Relaxed structures: P6/mmm LaGa2(0001) on R-3 ZnGeO3(0001)

4 cells of LaGa2(0001) on 3 of ZnGeO3(0001), with [2-1-10] along [10-10]; the film is strained by +0.4% and +0.4% in the plane and −0.4% along its normal. The learned potential PET-MAD placed the film on the substrate, for up to three pairs of terminations. DFT then relaxed up to 6 Å on each side of the interface, with the rest of the substrate held and the rest of the film rigid, and the same atoms of each slab alone.

The interface (24 Ga, 24 Ge, 12 La, 72 O and 24 Zn atoms), relaxed in r2SCAN+rVV10:
156
Lattice="0 8.6005 0 -7.4482 -4.3002 0 0 0 43.2" pbc="T T F"
Zn -4.964 -0.001 7.032
Zn -7.447 4.299 7.032
Zn -2.481 4.299 7.032
O -5.872 -1.62 7.311
O -3.107 0.025 7.308
O -5.917 1.595 7.308
O -0.952 1.595 7.308
O -3.389 2.681 7.311
O -5.59 4.325 7.308
O -0.625 4.325 7.308
O -3.434 5.895 7.308
O -0.906 6.981 7.311
Ge -2.483 -1.434 8.267
Ge -4.966 2.866 8.267
Ge -0.001 2.866 8.267
Ge -4.966 -2.868 8.425
Ge -2.483 1.432 8.425
Ge 0 5.733 8.425
O -6.582 -2.705 9.418
O -4.015 -1.551 9.419
O -6.782 -0.047 9.419
O -1.817 -0.047 9.419
O -4.099 1.595 9.418
O -6.498 2.75 9.419
O -1.532 2.75 9.419
O -4.3 4.253 9.419
O -1.616 5.896 9.418
Zn -4.965 -0.001 10.239
Zn -2.482 4.299 10.239
Zn 0.001 8.599 10.239
Zn -2.483 -1.433 11.134
Zn -4.965 2.867 11.134
Zn 0 2.867 11.134
O -5.615 -1.367 11.921
O -3.457 0.121 11.921
O -5.824 1.246 11.921
O -0.859 1.246 11.921
O -3.132 2.933 11.921
O -5.94 4.421 11.921
O -0.974 4.421 11.921
O -3.342 5.546 11.921
O -0.65 7.234 11.921
Ge -4.965 -2.867 12.829
Ge -2.483 1.433 12.829
Ge 0 5.734 12.829
Ge -4.965 0 13.127
Ge 0 0 13.127
Ge -2.483 4.3 13.127
O -6.474 -2.988 14.035
O -4.316 -1.5 14.035
O -6.589 0.187 14.035
O -1.624 0.187 14.035
O -3.991 1.313 14.035
O -6.798 2.8 14.035
O -1.833 2.8 14.035
O -4.107 4.487 14.035
O -1.509 5.613 14.035
Zn -2.483 -1.433 14.812
Zn -4.965 2.867 14.812
Zn 0 2.867 14.812
Zn -4.965 -2.867 15.74
Zn -2.483 1.433 15.74
Zn 0 5.734 15.74
O -5.94 -1.313 16.517
O -3.342 -0.187 16.517
O -5.615 1.5 16.517
O -0.65 1.5 16.517
O -3.457 2.988 16.517
O -5.824 4.113 16.517
O -0.859 4.113 16.517
O -3.132 5.8 16.517
O -0.974 7.288 16.517
Ge -4.965 0 17.425
Ge 0 0 17.425
Ge -2.483 4.3 17.425
Ge -2.483 -1.433 17.722
Ge -4.965 2.867 17.722
Ge 0 2.867 17.722
O -6.798 -2.933 18.631
O -4.107 -1.246 18.631
O -6.474 -0.121 18.631
O -1.509 -0.121 18.631
O -4.316 1.367 18.631
O -6.589 3.054 18.631
O -1.624 3.054 18.631
O -3.991 4.179 18.631
O -1.833 5.667 18.631
Zn -7.447 1.403 19.402
Zn -2.51 1.452 19.404
Zn -4.939 5.746 19.405
Zn -0.002 0.001 20.138
Zn -4.962 -0.003 20.397
Zn -2.481 4.305 20.401
O -3.351 2.663 21.105
O -0.627 4.362 21.112
O -3.462 5.88 21.117
O -5.845 -1.607 21.184
O -3.13 0.041 21.181
O -0.896 1.492 21.194
O -5.916 1.566 21.168
O -5.703 4.337 21.184
O -0.844 7.076 21.189
Ge -2.502 -1.443 22.169
Ge -4.942 2.854 22.152
Ge 0 2.892 22.167
Ge -2.489 1.443 22.31
Ge -4.953 5.74 22.312
Ge 0 5.722 22.303
Zn -7.443 4.296 22.694
O -1.542 2.738 23.213
O -4.312 4.266 23.207
O -1.59 5.902 23.215
O -6.543 -2.704 23.325
O -4.018 -1.597 23.284
O -6.826 -0.02 23.278
O -1.831 -0.012 23.323
O -4.054 1.625 23.268
O -6.511 2.713 23.308
Zn -2.493 4.312 24.136
Zn -4.968 0.019 24.18
La -3.716 -2.1 25.847
La -0.037 0.087 25.798
La -3.794 2.22 25.837
La -0.023 4.346 25.836
Ga -6.236 -2.088 27.861
Ga -2.518 0.068 27.892
Ga -6.237 2.214 27.889
Ga -1.282 2.214 27.901
Ga -4.995 4.36 27.924
Ga -1.268 6.514 27.892
Ga -2.514 4.359 28.149
Ga -4.995 0.066 28.188
La -3.76 -2.084 30.232
La -0.032 0.064 30.199
La -3.757 2.211 30.22
La -0.028 4.361 30.23
Ga -6.24 -2.087 32.429
Ga -4.998 0.063 32.429
Ga -2.516 0.064 32.429
Ga -6.24 2.214 32.429
Ga -1.274 2.214 32.429
Ga -4.998 4.364 32.429
Ga -2.516 4.364 32.429
Ga -1.274 6.514 32.429
La -3.751 -2.086 34.591
La -0.027 0.064 34.591
La -3.751 2.214 34.591
La -0.027 4.364 34.591
Ga -6.239 -2.095 36.466
Ga -4.999 0.055 36.467
Ga -2.514 0.055 36.466
Ga -6.239 2.205 36.466
Ga -1.275 2.205 36.467
Ga -4.999 4.355 36.467
Ga -2.514 4.355 36.466
Ga -1.275 6.505 36.467

The strained slab of P6/mmm LaGa2(0001) alone (24 Ga and 12 La atoms), relaxed in r2SCAN+rVV10:
36
Lattice="0 8.6005 0 -7.4482 -4.3002 0 0 0 24" pbc="T T F"
La -3.756 -2.08 6.672
La -0.032 0.068 6.671
La -3.76 2.222 6.671
La -0.033 4.374 6.671
Ga -6.242 -2.081 8.667
Ga -5 0.067 8.706
Ga -2.517 0.07 8.669
Ga -6.24 2.219 8.672
Ga -1.276 2.217 8.714
Ga -5 4.368 8.707
Ga -2.517 4.368 8.67
Ga -1.277 6.518 8.703
La -3.757 -2.079 10.981
La -0.033 0.071 10.981
La -3.757 2.221 10.981
La -0.033 4.371 10.981
Ga -6.241 -2.08 13.165
Ga -5 0.07 13.165
Ga -2.517 0.07 13.165
Ga -6.241 2.22 13.165
Ga -1.276 2.22 13.165
Ga -5 4.37 13.165
Ga -2.517 4.37 13.165
Ga -1.276 6.52 13.165
La -3.753 -2.08 15.327
La -0.029 0.07 15.327
La -3.753 2.22 15.327
La -0.029 4.37 15.327
Ga -6.24 -2.089 17.202
Ga -5 0.061 17.203
Ga -2.516 0.061 17.202
Ga -6.24 2.211 17.202
Ga -1.276 2.211 17.203
Ga -5 4.362 17.203
Ga -2.516 4.362 17.202
Ga -1.276 6.512 17.203

The interface (24 Ga, 24 Ge, 12 La, 72 O and 24 Zn atoms), relaxed in r2SCAN+rVV10:
156
Lattice="0 8.6005 0 -7.4482 -4.3002 0 0 0 43.2" pbc="T T F"
Zn -4.964 -0.001 6.974
Zn -7.447 4.299 6.974
Zn -2.481 4.299 6.974
O -5.872 -1.62 7.254
O -3.107 0.025 7.251
O -5.917 1.595 7.251
O -0.952 1.595 7.251
O -3.389 2.681 7.254
O -5.59 4.325 7.251
O -0.625 4.325 7.251
O -3.434 5.895 7.251
O -0.906 6.981 7.254
Ge -2.483 -1.434 8.21
Ge -4.966 2.866 8.21
Ge -0.001 2.866 8.21
Ge -4.966 -2.868 8.368
Ge -2.483 1.432 8.368
Ge 0 5.733 8.368
O -6.582 -2.705 9.361
O -4.015 -1.551 9.362
O -6.782 -0.047 9.362
O -1.817 -0.047 9.362
O -4.099 1.595 9.361
O -6.498 2.75 9.362
O -1.532 2.75 9.362
O -4.3 4.253 9.362
O -1.616 5.896 9.361
Zn -4.965 -0.001 10.182
Zn -2.482 4.299 10.182
Zn 0.001 8.599 10.182
Zn -2.483 -1.433 11.076
Zn -4.965 2.867 11.076
Zn 0 2.867 11.076
O -5.615 -1.367 11.864
O -3.457 0.121 11.864
O -5.824 1.246 11.864
O -0.859 1.246 11.864
O -3.132 2.933 11.864
O -5.94 4.421 11.864
O -0.974 4.421 11.864
O -3.342 5.546 11.864
O -0.65 7.234 11.864
Ge -4.965 -2.867 12.772
Ge -2.483 1.433 12.772
Ge 0 5.734 12.772
Ge -4.965 0 13.069
Ge 0 0 13.069
Ge -2.483 4.3 13.069
O -6.474 -2.988 13.978
O -4.316 -1.5 13.978
O -6.589 0.187 13.978
O -1.624 0.187 13.978
O -3.991 1.313 13.978
O -6.798 2.8 13.978
O -1.833 2.8 13.978
O -4.107 4.487 13.978
O -1.509 5.613 13.978
Zn -2.483 -1.433 14.755
Zn -4.965 2.867 14.755
Zn 0 2.867 14.755
Zn -4.965 -2.867 15.683
Zn -2.483 1.433 15.683
Zn 0 5.734 15.683
O -5.94 -1.313 16.46
O -3.342 -0.187 16.46
O -5.615 1.5 16.46
O -0.65 1.5 16.46
O -3.457 2.988 16.46
O -5.824 4.113 16.46
O -0.859 4.113 16.46
O -3.132 5.8 16.46
O -0.974 7.288 16.46
Ge -4.965 0 17.368
Ge 0 0 17.368
Ge -2.483 4.3 17.368
Ge -2.483 -1.433 17.665
Ge -4.965 2.867 17.665
Ge 0 2.867 17.665
O -6.798 -2.933 18.574
O -4.107 -1.246 18.574
O -6.474 -0.121 18.574
O -1.509 -0.121 18.574
O -4.316 1.367 18.574
O -6.589 3.054 18.574
O -1.624 3.054 18.574
O -3.991 4.179 18.574
O -1.833 5.667 18.574
Zn -7.443 1.439 19.331
Zn -2.483 1.433 19.331
Zn -4.97 5.73 19.333
Zn -4.968 -0.009 20.268
Zn -2.483 4.302 20.295
Zn -0.008 8.593 20.305
O -5.599 4.348 21.041
O -0.894 6.957 21.039
O -5.829 -1.587 21.088
O -3.161 0.032 21.054
O -5.929 1.527 21.05
O -0.974 1.576 21.052
O -3.358 2.702 21.075
O -0.666 4.32 21.116
O -3.438 5.856 21.103
Ge -4.979 2.858 22.04
Ge -0.006 2.844 22.069
Ge -2.48 7.164 22.052
Ge -2.496 1.42 22.198
Ge -4.975 5.722 22.215
Ge -0.009 5.728 22.205
O -6.566 -2.71 23.115
O -1.846 -0.041 23.103
O -6.512 2.718 23.094
O -4.067 1.618 23.159
O -4.361 4.272 23.232
O -1.572 5.917 23.232
O -4.013 -1.625 23.25
O -6.855 -0.022 23.254
O -1.544 2.668 23.251
Zn -0.011 8.58 23.741
Zn -4.952 0.028 23.8
Zn -2.501 4.293 24.038
Ga -3.766 -2.014 25.503
Ga -7.314 0.03 25.502
Ga -1.196 2.155 25.496
Ga -4.991 4.34 25.546
Ga -1.199 6.536 25.541
Ga -3.733 2.142 25.801
Ga -7.427 -4.25 26.105
Ga -4.951 0.032 26.224
La -2.439 4.376 27.492
La -6.203 -2.123 27.793
La -2.44 0.035 27.78
La -6.205 2.209 27.78
Ga -7.429 -4.255 30.003
Ga -3.705 -2.105 30.003
Ga -7.429 0.045 30.003
Ga -4.947 0.045 30.003
Ga -3.705 2.195 30.003
Ga -1.222 2.195 30.003
Ga -4.947 4.345 30.003
Ga -1.222 6.495 30.003
La -6.182 -2.105 32.136
La -2.458 0.045 32.136
La -6.182 2.195 32.136
La -2.458 4.346 32.136
Ga -7.429 -4.259 34.456
Ga -3.705 -2.109 34.456
Ga -7.429 0.041 34.456
Ga -4.947 0.041 34.455
Ga -3.705 2.191 34.456
Ga -1.223 2.191 34.455
Ga -4.947 4.341 34.455
Ga -1.223 6.491 34.455
La -6.189 -2.104 36.364
La -2.465 0.046 36.364
La -6.189 2.196 36.364
La -2.465 4.346 36.364

The strained slab of P6/mmm LaGa2(0001) alone (24 Ga and 12 La atoms), relaxed in r2SCAN+rVV10:
36
Lattice="0 8.6005 0 -7.4482 -4.3002 0 0 0 24" pbc="T T F"
Ga -3.725 -2.142 6.643
Ga -4.96 0.019 6.643
Ga -0.001 0.008 6.643
Ga -3.725 2.158 6.643
Ga -1.236 2.169 6.643
Ga -4.96 4.319 6.643
Ga -0.001 4.308 6.643
Ga -1.236 6.469 6.643
La -6.205 -2.136 8.536
La -2.481 0.014 8.536
La -6.205 2.164 8.536
La -2.481 4.314 8.536
Ga -7.447 -4.287 10.856
Ga -3.723 -2.137 10.856
Ga -7.447 0.013 10.856
Ga -4.964 0.013 10.856
Ga -3.723 2.163 10.856
Ga -1.24 2.163 10.856
Ga -4.964 4.314 10.856
Ga -1.24 6.464 10.856
La -6.2 -2.136 12.989
La -2.475 0.014 12.989
La -6.2 2.164 12.989
La -2.475 4.314 12.989
Ga -7.447 -4.291 15.309
Ga -3.723 -2.141 15.309
Ga -7.447 0.01 15.309
Ga -4.965 0.009 15.308
Ga -3.723 2.16 15.309
Ga -1.24 2.159 15.308
Ga -4.965 4.309 15.308
Ga -1.24 6.459 15.308
La -6.207 -2.136 17.217
La -2.483 0.015 17.217
La -6.207 2.165 17.217
La -2.483 4.315 17.217
